Relaxed structures: Fm-3m Na2Te(110) on P3221 SiO2(10-10)

3 cells of Na2Te(110) on 4 of SiO2(10-10), with [1-10] along [1-210]; the film is strained by −0.6% and −4.6% in the plane and +1.8% along its normal. The learned potential PET-MAD placed the film on the substrate, for up to three pairs of terminations. DFT then relaxed up to 6 Å on each side of the interface, with the rest of the substrate held and the rest of the film rigid, and the same atoms of each slab alone.

The interface (48 Na, 120 O, 60 Si and 24 Te atoms), relaxed in r2SCAN+rVV10:
252
Lattice="4.874 0 0 0 21.531 0 0 0 56" pbc="T T F"
O 4.473 4.505 7.493
O 4.473 9.888 7.493
O 4.473 15.271 7.493
O 4.473 20.653 7.493
Si 4.843 3.753 8.744
Si 4.843 9.136 8.744
Si 4.843 14.519 8.744
Si 4.843 19.902 8.744
O 4.135 2.419 9.286
O 4.135 7.802 9.286
O 4.135 13.185 9.286
O 4.135 18.567 9.286
O 1.075 4.196 9.84
O 1.075 9.578 9.84
O 1.075 14.961 9.84
O 1.075 20.344 9.84
O 2.128 1.178 10.43
O 2.128 6.56 10.43
O 2.128 11.943 10.43
O 2.128 17.326 10.43
Si 3.595 1.794 10.675
Si 3.595 7.177 10.675
Si 3.595 12.559 10.675
Si 3.595 17.942 10.675
Si 1.16 5.38 10.951
Si 1.16 10.763 10.951
Si 1.16 16.146 10.951
Si 1.16 21.529 10.951
O 4.555 0.599 11.182
O 4.555 5.982 11.182
O 4.555 11.364 11.182
O 4.555 16.747 11.182
O 3.562 2.972 11.778
O 3.562 8.355 11.778
O 3.562 13.738 11.778
O 3.562 19.12 11.778
O 1.696 4.76 12.335
O 1.696 10.143 12.335
O 1.696 15.526 12.335
O 1.696 20.908 12.335
Si 2.619 3.578 12.938
Si 2.619 8.961 12.938
Si 2.619 14.344 12.938
Si 2.619 19.727 12.938
O 1.676 2.396 13.502
O 1.676 7.778 13.502
O 1.676 13.161 13.502
O 1.676 18.544 13.502
O 3.544 4.193 14.103
O 3.544 9.575 14.103
O 3.544 14.958 14.103
O 3.544 20.341 14.103
O 4.529 1.19 14.671
O 4.529 6.573 14.671
O 4.529 11.956 14.671
O 4.529 17.338 14.671
Si 1.132 1.794 14.897
Si 1.132 7.177 14.897
Si 1.132 12.56 14.897
Si 1.132 17.942 14.897
Si 3.569 0 15.197
Si 3.569 5.383 15.197
Si 3.569 10.766 15.197
Si 3.569 16.148 15.197
O 2.092 0.604 15.423
O 2.092 5.987 15.423
O 2.092 11.37 15.423
O 2.092 16.752 15.423
O 1.107 2.984 15.991
O 1.107 8.367 15.991
O 1.107 13.75 15.991
O 1.107 19.133 15.991
O 4.112 4.779 16.589
O 4.112 10.161 16.589
O 4.112 15.544 16.589
O 4.112 20.927 16.589
Si 0.173 3.589 17.158
Si 0.173 8.971 17.158
Si 0.173 14.354 17.158
Si 0.173 19.737 17.158
O 4.112 2.398 17.726
O 4.112 7.781 17.726
O 4.112 13.164 17.726
O 4.112 18.547 17.726
O 1.107 4.193 18.324
O 1.107 9.575 18.324
O 1.107 14.958 18.324
O 1.107 20.341 18.324
O 2.092 1.19 18.892
O 2.092 6.573 18.892
O 2.092 11.956 18.892
O 2.092 17.338 18.892
Si 3.569 1.794 19.118
Si 3.569 7.177 19.118
Si 3.569 12.56 19.118
Si 3.569 17.942 19.118
Si 1.132 0 19.418
Si 1.132 5.383 19.418
Si 1.132 10.766 19.418
Si 1.132 16.148 19.418
O 4.529 0.604 19.644
O 4.529 5.987 19.644
O 4.529 11.37 19.644
O 4.529 16.752 19.644
O 3.544 2.984 20.212
O 3.544 8.367 20.212
O 3.544 13.75 20.212
O 3.544 19.133 20.212
O 1.675 4.779 20.81
O 1.675 10.161 20.81
O 1.675 15.544 20.81
O 1.675 20.927 20.81
Si 2.61 3.589 21.379
Si 2.61 8.971 21.379
Si 2.61 14.354 21.379
Si 2.61 19.737 21.379
O 1.675 2.398 21.947
O 1.675 7.781 21.947
O 1.675 13.164 21.947
O 1.675 18.547 21.947
O 3.544 4.193 22.545
O 3.544 9.575 22.545
O 3.544 14.958 22.545
O 3.544 20.341 22.545
O 4.529 1.19 23.113
O 4.529 6.573 23.113
O 4.529 11.956 23.113
O 4.529 17.338 23.113
Si 1.132 1.794 23.339
Si 1.132 7.177 23.339
Si 1.132 12.56 23.339
Si 1.132 17.942 23.339
Si 3.579 5.38 23.648
Si 3.567 10.774 23.628
Si 3.551 16.176 23.583
Si 3.599 21.495 23.685
O 2.068 16.725 23.826
O 2.121 0.607 23.876
O 2.1 5.992 23.862
O 2.09 11.376 23.87
O 1.055 13.767 24.353
O 1.103 2.96 24.479
O 1.069 8.353 24.516
O 1.136 19.051 24.5
O 4.181 15.663 24.94
O 4.151 4.792 25.032
O 4.121 10.223 25.026
O 4.147 20.771 25.05
Si 0.15 14.438 25.475
Si 0.188 3.604 25.655
Si 0.127 9.032 25.676
Si 0.352 19.737 25.73
O 3.924 13.43 26.089
O 4.09 2.455 26.236
O 4.004 7.883 26.192
O 1.297 14.971 26.433
O 1.466 20.548 26.583
O 4.686 18.617 26.785
O 1.094 4.241 26.857
O 0.829 9.805 26.974
O 1.656 12.276 26.997
O 3.407 16.468 27.188
O 1.931 6.703 27.28
Si 3.087 12.943 27.372
O 2.106 1.34 27.546
Si 3.413 7.334 27.605
Si 2.117 15.641 27.607
Si 3.669 1.819 27.668
Si 1.214 0.036 27.802
O 4.508 0.382 27.839
Si 0.988 5.524 27.841
Si 0.706 11.214 27.791
O 4.02 11.724 27.926
Si 4.471 17.471 27.935
O 4.329 5.998 27.98
O 2.799 14.276 28.349
O 0.985 16.55 28.332
O 3.439 8.352 28.792
O 3.941 2.64 28.962
O 3.886 17.734 29.358
Na 4.301 15.489 29.94
Na 3.59 10.081 30.007
Te 1.676 20.544 30.085
Na 4.126 0.811 30.25
Te 1.212 11.718 30.248
Te 1.603 5.282 30.342
Na 4.094 7.123 30.447
Na 4.026 3.737 30.694
Na 4.098 18.992 30.959
Na 1.583 13.987 32.767
Na 1.558 0.003 33.001
Na 1.555 3.512 33.044
Na 1.491 6.998 33.016
Na 1.462 10.472 33.018
Te 4.025 15.979 32.975
Te 3.908 8.748 33.091
Na 1.589 17.656 33.149
Te 3.994 1.738 33.152
Na 3.978 3.405 35.601
Te 1.541 5.243 35.601
Na 3.978 7.082 35.601
Na 3.978 10.582 35.601
Te 1.541 12.42 35.601
Na 3.978 14.259 35.601
Na 3.978 17.759 35.601
Te 1.541 19.597 35.601
Na 3.978 21.436 35.601
Te 3.978 1.654 38.2
Na 1.541 3.493 38.2
Na 1.541 6.993 38.2
Te 3.978 8.831 38.2
Na 1.541 10.67 38.2
Na 1.541 14.17 38.2
Te 3.978 16.008 38.2
Na 1.541 17.847 38.2
Na 1.541 21.347 38.2
Na 3.978 3.405 40.799
Te 1.541 5.243 40.799
Na 3.978 7.082 40.799
Na 3.978 10.582 40.799
Te 1.541 12.42 40.799
Na 3.978 14.259 40.799
Na 3.978 17.759 40.799
Te 1.541 19.597 40.799
Na 3.978 21.436 40.799
Te 3.978 1.654 43.398
Na 1.541 3.493 43.398
Na 1.541 6.993 43.398
Te 3.978 8.831 43.398
Na 1.541 10.67 43.398
Na 1.541 14.17 43.398
Te 3.978 16.008 43.398
Na 1.541 17.847 43.398
Na 1.541 21.347 43.398
Na 3.978 3.376 45.991
Te 1.539 5.245 46.047
Na 3.977 7.111 45.99
Na 3.978 10.553 45.991
Te 1.539 12.422 46.047
Na 3.977 14.288 45.99
Na 3.978 17.73 45.991
Te 1.539 19.599 46.047
Na 3.977 21.465 45.99
Na 1.548 3.332 48.491
Na 1.549 7.152 48.494
Na 1.548 10.509 48.491
Na 1.549 14.329 48.494
Na 1.548 17.686 48.491
Na 1.549 21.506 48.494
Te 3.986 1.654 48.561
Te 3.986 8.831 48.561
Te 3.986 16.008 48.561

The strained slab of Fm-3m Na2Te(110) alone (48 Na and 24 Te atoms), relaxed in r2SCAN+rVV10:
72
Lattice="4.874 0 0 0 21.531 0 0 0 32" pbc="T T F"
Te 3.03 0.69 6.938
Te 3.03 7.867 6.938
Te 3.03 15.044 6.938
Na 0.592 2.368 7.009
Na 0.593 6.189 7.005
Na 0.592 9.545 7.009
Na 0.593 13.366 7.005
Na 0.592 16.722 7.009
Na 0.593 20.543 7.005
Na 3.024 2.413 9.508
Te 0.585 4.281 9.453
Na 3.024 6.147 9.509
Na 3.024 9.589 9.508
Te 0.585 11.458 9.453
Na 3.024 13.324 9.509
Na 3.024 16.767 9.508
Te 0.585 18.635 9.453
Na 3.024 20.501 9.509
Te 3.022 0.691 12.101
Na 0.585 2.53 12.101
Na 0.585 6.03 12.101
Te 3.022 7.868 12.101
Na 0.585 9.707 12.101
Na 0.585 13.207 12.101
Te 3.022 15.045 12.101
Na 0.585 16.884 12.101
Na 0.585 20.384 12.101
Na 3.022 2.441 14.7
Te 0.585 4.279 14.7
Na 3.022 6.118 14.7
Na 3.022 9.618 14.7
Te 0.585 11.456 14.7
Na 3.022 13.295 14.7
Na 3.022 16.795 14.7
Te 0.585 18.633 14.7
Na 3.022 20.472 14.7
Te 3.022 0.691 17.299
Na 0.585 2.53 17.299
Na 0.585 6.03 17.299
Te 3.022 7.868 17.299
Na 0.585 9.707 17.299
Na 0.585 13.207 17.299
Te 3.022 15.045 17.299
Na 0.585 16.884 17.299
Na 0.585 20.384 17.299
Na 3.022 2.441 19.898
Te 0.585 4.279 19.898
Na 3.022 6.118 19.898
Na 3.022 9.618 19.898
Te 0.585 11.456 19.898
Na 3.022 13.295 19.898
Na 3.022 16.795 19.898
Te 0.585 18.633 19.898
Na 3.022 20.472 19.898
Te 3.02 0.693 22.548
Na 0.584 2.559 22.491
Na 0.585 6.001 22.491
Te 3.02 7.87 22.548
Na 0.584 9.736 22.491
Na 0.585 13.178 22.491
Te 3.02 15.047 22.548
Na 0.584 16.913 22.491
Na 0.585 20.355 22.491
Na 3.03 2.6 24.995
Na 3.029 5.957 24.992
Na 3.03 9.777 24.995
Na 3.029 13.134 24.992
Na 3.03 16.954 24.995
Na 3.029 20.311 24.992
Te 0.593 4.279 25.062
Te 0.593 11.456 25.062
Te 0.593 18.633 25.062

The interface (48 Na, 120 O, 60 Si and 24 Te atoms), relaxed in r2SCAN+rVV10:
252
Lattice="4.874 0 0 0 21.531 0 0 0 53.76" pbc="T T F"
O 0.984 3.945 6.718
O 0.984 9.328 6.718
O 0.984 14.711 6.718
O 0.984 20.094 6.718
O 2.753 0.761 6.957
O 2.753 6.143 6.957
O 2.753 11.526 6.957
O 2.753 16.909 6.957
Si 1.468 5.165 7.508
Si 1.468 10.547 7.508
Si 1.468 15.93 7.508
Si 1.468 21.313 7.508
Si 3.839 1.584 7.726
Si 3.839 6.967 7.726
Si 3.839 12.349 7.726
Si 3.839 17.732 7.726
O 0.406 1.032 7.814
O 0.406 6.415 7.814
O 0.406 11.797 7.814
O 0.406 17.18 7.814
O 3.558 2.802 8.67
O 3.558 8.185 8.67
O 3.558 13.568 8.67
O 3.558 18.95 8.67
O 1.97 4.863 9.072
O 1.97 10.246 9.072
O 1.97 15.629 9.072
O 1.97 21.011 9.072
Si 2.636 3.586 9.767
Si 2.636 8.969 9.767
Si 2.636 14.352 9.767
Si 2.636 19.735 9.767
O 1.626 2.47 10.342
O 1.626 7.852 10.342
O 1.626 13.235 10.342
O 1.626 18.618 10.342
O 3.572 4.16 10.954
O 3.572 9.543 10.954
O 3.572 14.926 10.954
O 3.572 20.308 10.954
O 4.532 1.18 11.477
O 4.532 6.563 11.477
O 4.532 11.946 11.477
O 4.532 17.329 11.477
Si 1.129 1.802 11.722
Si 1.129 7.185 11.722
Si 1.129 12.568 11.722
Si 1.129 17.95 11.722
Si 3.569 0 12.023
Si 3.569 5.383 12.023
Si 3.569 10.766 12.023
Si 3.569 16.148 12.023
O 2.092 0.604 12.248
O 2.092 5.987 12.248
O 2.092 11.37 12.248
O 2.092 16.752 12.248
O 1.107 2.984 12.817
O 1.107 8.367 12.817
O 1.107 13.75 12.817
O 1.107 19.133 12.817
O 4.112 4.779 13.415
O 4.112 10.161 13.415
O 4.112 15.544 13.415
O 4.112 20.927 13.415
Si 0.173 3.589 13.983
Si 0.173 8.971 13.983
Si 0.173 14.354 13.983
Si 0.173 19.737 13.983
O 4.112 2.398 14.551
O 4.112 7.781 14.551
O 4.112 13.164 14.551
O 4.112 18.547 14.551
O 1.107 4.193 15.149
O 1.107 9.575 15.149
O 1.107 14.958 15.149
O 1.107 20.341 15.149
O 2.092 1.19 15.718
O 2.092 6.573 15.718
O 2.092 11.956 15.718
O 2.092 17.338 15.718
Si 3.569 1.794 15.944
Si 3.569 7.177 15.944
Si 3.569 12.56 15.944
Si 3.569 17.942 15.944
Si 1.132 0 16.244
Si 1.132 5.383 16.244
Si 1.132 10.766 16.244
Si 1.132 16.148 16.244
O 4.529 0.604 16.469
O 4.529 5.987 16.469
O 4.529 11.37 16.469
O 4.529 16.752 16.469
O 3.544 2.984 17.038
O 3.544 8.367 17.038
O 3.544 13.75 17.038
O 3.544 19.133 17.038
O 1.675 4.779 17.636
O 1.675 10.161 17.636
O 1.675 15.544 17.636
O 1.675 20.927 17.636
Si 2.61 3.589 18.204
Si 2.61 8.971 18.204
Si 2.61 14.354 18.204
Si 2.61 19.737 18.204
O 1.675 2.398 18.772
O 1.675 7.781 18.772
O 1.675 13.164 18.772
O 1.675 18.547 18.772
O 3.544 4.193 19.37
O 3.544 9.575 19.37
O 3.544 14.958 19.37
O 3.544 20.341 19.37
O 4.529 1.19 19.939
O 4.529 6.573 19.939
O 4.529 11.956 19.939
O 4.529 17.338 19.939
Si 1.132 1.794 20.165
Si 1.132 7.177 20.165
Si 1.132 12.56 20.165
Si 1.132 17.942 20.165
Si 3.569 0 20.465
Si 3.569 5.383 20.465
Si 3.569 10.766 20.465
Si 3.569 16.148 20.465
O 2.092 0.604 20.691
O 2.092 5.987 20.691
O 2.092 11.37 20.691
O 2.092 16.752 20.691
O 1.107 2.984 21.259
O 1.107 8.367 21.259
O 1.107 13.75 21.259
O 1.107 19.133 21.259
O 4.162 4.79 21.86
O 4.143 10.223 21.86
O 4.089 15.52 21.853
O 4.088 20.894 21.851
Si 0.101 3.499 22.426
Si 0.162 8.993 22.394
Si 0.156 14.342 22.427
Si 0.089 19.654 22.39
O 3.93 2.286 22.701
O 4.029 7.812 22.824
O 4 18.465 22.918
O 4.108 13.191 23.094
O 1.012 9.551 23.649
O 1.086 14.979 23.575
O 0.954 20.137 23.648
O 1.919 0.998 23.763
O 0.87 3.816 23.809
O 1.967 6.692 23.993
Si 3.338 1.708 24.087
Si 3.441 7.311 24.221
O 2.124 11.868 24.16
O 2.084 17.304 24.197
Si 3.52 17.995 24.389
Si 3.537 12.584 24.48
Si 0.95 21.49 24.518
O 4.352 0.597 24.698
Si 1.114 10.751 24.73
Si 1.097 16.141 24.685
O 4.395 6.18 24.882
O 4.55 11.437 25.035
O 4.527 16.843 24.964
O 2.993 2.932 25.084
Si 1.477 3.509 25.318
Si 1.065 6.35 25.301
O 3.372 8.548 25.271
O 3.463 19.234 25.438
O 3.358 13.722 25.616
O 1.615 5.015 26.009
O 1.556 21.058 25.952
O 1.5 15.483 26.103
O 1.584 10.142 26.169
O 0.653 2.701 26.372
O 1.223 7.542 26.378
Si 2.339 8.72 26.542
Si 2.4 19.78 26.58
Si 2.237 14.148 26.755
O 1.511 18.616 27.132
O 1.292 12.984 27.203
Na 0.144 16.966 27.325
Na 0.032 11.187 27.544
Na 0.927 1.014 27.596
Na 0.217 4.353 27.896
Te 3.405 21.057 28.567
Te 3.519 8.611 28.652
Te 3.244 15.158 28.862
Na 0.921 19.341 29.097
Na 0.792 13.486 29.32
Na 2.976 6.204 31.11
Te 0.543 4.242 31.154
Na 2.987 2.445 31.406
Na 2.971 9.74 31.437
Te 0.576 11.498 31.546
Na 2.989 16.773 31.499
Na 3.049 13.252 31.633
Na 3.035 20.29 31.617
Te 0.572 18.519 31.765
Te 3.007 0.671 34.092
Na 0.57 2.51 34.093
Na 0.57 6.009 34.093
Te 3.007 7.848 34.092
Na 0.57 9.687 34.093
Na 0.57 13.186 34.093
Te 3.007 15.025 34.092
Na 0.57 16.864 34.093
Na 0.57 20.363 34.093
Na 3.007 2.421 36.692
Te 0.57 4.259 36.691
Na 3.007 6.098 36.692
Na 3.007 9.598 36.692
Te 0.57 11.436 36.691
Na 3.007 13.275 36.692
Na 3.007 16.775 36.692
Te 0.57 18.613 36.691
Na 3.007 20.452 36.692
Te 3.007 0.671 39.29
Na 0.57 2.51 39.291
Na 0.57 6.009 39.291
Te 3.007 7.848 39.29
Na 0.57 9.687 39.291
Na 0.57 13.186 39.291
Te 3.007 15.025 39.29
Na 0.57 16.864 39.291
Na 0.57 20.363 39.291
Na 3.007 2.421 41.89
Te 0.57 4.259 41.889
Na 3.007 6.098 41.89
Na 3.007 9.598 41.89
Te 0.57 11.436 41.889
Na 3.007 13.275 41.89
Na 3.007 16.775 41.89
Te 0.57 18.613 41.889
Na 3.007 20.452 41.89
Te 3.005 0.673 44.539
Na 0.569 2.539 44.482
Na 0.57 5.981 44.482
Te 3.005 7.85 44.539
Na 0.569 9.716 44.482
Na 0.57 13.158 44.482
Te 3.005 15.027 44.539
Na 0.569 16.893 44.482
Na 0.57 20.335 44.482
Na 3.015 2.58 46.986
Na 3.014 5.936 46.983
Na 3.015 9.757 46.986
Na 3.014 13.113 46.983
Na 3.015 16.934 46.986
Na 3.014 20.29 46.983
Te 0.578 4.258 47.053
Te 0.578 11.435 47.053
Te 0.578 18.613 47.053
